Relaxed structures: Im-3m Li(110) on P-421c Pd4Se(100)

11 cells of Li(110) on 3 of Pd4Se(100), with [1-13] along [001]; the film is strained by −1.5% and −3.2% in the plane and +1.4% along its normal. The learned potential PET-MAD placed the film on the substrate, for up to three pairs of terminations. DFT then relaxed up to 6 Å on each side of the interface, with the rest of the substrate held and the rest of the film rigid, and the same atoms of each slab alone.

The interface (Li55Pd60Se15), relaxed in r2SCAN+rVV10:
130
Lattice="0 5.6772 0 -15.7651 0 0 0 0 38.4" pbc="T T F"
Se -13.102 2.848 7.605
Se -7.847 2.848 7.605
Se -2.592 2.848 7.605
Pd -11.861 4.776 8.454
Pd -6.606 4.776 8.454
Pd -1.351 4.776 8.454
Pd -11.223 1.968 8.87
Pd -5.968 1.968 8.87
Pd -0.713 1.968 8.87
Pd -13.807 0.989 9.056
Pd -8.552 0.989 9.056
Pd -3.296 0.989 9.056
Pd -14.422 3.781 9.427
Pd -9.168 3.781 9.427
Pd -3.912 3.781 9.427
Se -15.723 0.04 10.226
Se -10.467 0.04 10.226
Se -5.213 0.04 10.226
Pd -11.975 3.745 10.97
Pd -6.72 3.745 10.97
Pd -1.465 3.745 10.97
Pd -12.428 0.883 11.509
Pd -7.173 0.883 11.509
Pd -1.918 0.883 11.509
Pd -15.078 1.99 11.652
Pd -9.823 1.99 11.652
Pd -4.568 1.99 11.652
Pd -14.56 4.79 12.178
Pd -9.305 4.79 12.178
Pd -4.05 4.79 12.178
Se -13.138 2.839 12.886
Se -7.883 2.839 12.886
Se -2.627 2.839 12.886
Pd -11.728 4.797 13.56
Pd -6.473 4.797 13.56
Pd -1.218 4.797 13.56
Pd -11.184 1.958 14.104
Pd -5.929 1.958 14.104
Pd -0.674 1.958 14.104
Pd -13.812 0.88 14.296
Pd -8.557 0.88 14.296
Pd -3.302 0.88 14.296
Pd -14.361 3.711 14.784
Pd -9.111 3.709 14.843
Pd -3.835 3.736 14.798
Se -5.258 0.02 15.484
Se -10.508 5.669 15.487
Se -0.024 5.66 15.496
Pd -11.959 3.722 16.229
Pd -1.432 3.677 16.212
Pd -6.661 3.77 16.157
Pd -12.49 0.796 16.705
Pd -1.984 0.816 16.748
Pd -7.227 0.875 16.763
Pd -4.584 1.961 16.844
Pd -15.079 1.909 16.893
Pd -9.9 1.966 16.953
Pd -14.565 4.657 17.348
Pd -4.113 4.705 17.41
Pd -9.342 4.814 17.487
Se -7.867 2.94 18.031
Se -13.048 2.679 18.157
Se -2.656 2.892 18.201
Pd -1.179 4.683 18.982
Pd -6.325 5.111 19.086
Pd -11.298 0.612 19.199
Pd -3.544 0.897 19.272
Pd -0.794 1.616 19.264
Pd -5.965 2.155 19.309
Pd -11.042 3.535 19.26
Pd -14.1 0.656 19.401
Pd -8.669 1.016 19.372
Pd -14.592 3.56 19.823
Li -8.47 4.022 20.104
Pd -4.003 4.044 20.163
Li -12.643 2.077 20.877
Li -12.628 4.863 20.865
Li -2.057 2.886 20.956
Li -2.155 0.052 21.067
Li -4.872 0.722 21.234
Li -10.044 2.069 21.155
Li -7.457 0.627 21.348
Li -6.131 3.584 21.323
Li -15.453 5.261 21.27
Pd -10.169 5.152 21.435
Li -15.405 2.119 21.518
Li -3.727 4.385 23.055
Li -11.94 0.606 23.365
Li -8.123 2.888 23.416
Li -10.895 3.517 23.412
Li -13.787 3.709 23.438
Li -9.172 0.152 23.628
Li -2.23 1.398 23.643
Li -5.215 2.096 23.723
Li -0.885 4.085 23.683
Li -6.367 5.19 23.808
Li -14.968 0.954 23.869
Li -1.468 0.037 26.056
Li -4.334 0.553 26.056
Li -7.201 1.069 26.056
Li -10.067 1.585 26.056
Li -12.934 2.101 26.056
Li -0.035 2.617 26.056
Li -2.901 3.133 26.056
Li -5.768 3.649 26.056
Li -8.634 4.165 26.056
Li -11.5 4.682 26.056
Li -14.367 5.198 26.056
Li -9.35 0.04 28.493
Li -12.217 0.556 28.493
Li -15.083 1.072 28.493
Li -2.184 1.588 28.493
Li -5.051 2.104 28.493
Li -7.917 2.62 28.493
Li -10.783 3.136 28.493
Li -13.65 3.653 28.493
Li -0.751 4.169 28.493
Li -3.618 4.685 28.493
Li -6.484 5.201 28.493
Li -1.467 0.042 30.875
Li -4.333 0.559 30.875
Li -7.2 1.075 30.875
Li -10.066 1.591 30.875
Li -12.932 2.107 30.875
Li -0.034 2.623 30.875
Li -2.9 3.139 30.875
Li -5.766 3.655 30.875
Li -8.633 4.171 30.875
Li -11.499 4.687 30.875
Li -14.366 5.203 30.875

The strained slab of Im-3m Li(110) alone (Li55), relaxed in r2SCAN+rVV10:
55
Lattice="0 5.6772 0 -15.7651 0 0 0 0 23.04" pbc="T T F"
Li -1.486 0.036 6.704
Li -4.352 0.552 6.704
Li -7.219 1.068 6.704
Li -10.085 1.584 6.704
Li -12.951 2.101 6.704
Li -0.053 2.617 6.704
Li -2.919 3.133 6.704
Li -5.785 3.649 6.704
Li -8.652 4.165 6.704
Li -11.518 4.681 6.704
Li -14.384 5.197 6.704
Li -9.368 0.034 9.085
Li -12.234 0.55 9.085
Li -15.101 1.066 9.085
Li -2.202 1.583 9.085
Li -5.069 2.099 9.085
Li -7.935 2.615 9.085
Li -10.801 3.131 9.085
Li -13.668 3.647 9.085
Li -0.769 4.163 9.085
Li -3.635 4.679 9.085
Li -6.502 5.195 9.085
Li -1.486 0.03 11.517
Li -4.353 0.546 11.517
Li -7.219 1.062 11.517
Li -10.085 1.578 11.517
Li -12.952 2.094 11.517
Li -0.053 2.61 11.517
Li -2.919 3.126 11.517
Li -5.786 3.643 11.517
Li -8.652 4.159 11.517
Li -11.518 4.675 11.517
Li -14.385 5.191 11.517
Li -9.368 0.033 13.954
Li -12.235 0.549 13.954
Li -15.101 1.065 13.954
Li -2.203 1.581 13.954
Li -5.069 2.098 13.954
Li -7.935 2.614 13.954
Li -10.802 3.13 13.954
Li -13.668 3.646 13.954
Li -0.769 4.162 13.954
Li -3.636 4.678 13.954
Li -6.502 5.194 13.954
Li -1.485 0.036 16.336
Li -4.351 0.552 16.336
Li -7.218 1.068 16.336
Li -10.084 1.584 16.336
Li -12.95 2.1 16.336
Li -0.052 2.616 16.336
Li -2.918 3.132 16.336
Li -5.785 3.648 16.336
Li -8.651 4.165 16.336
Li -11.517 4.681 16.336
Li -14.384 5.197 16.336
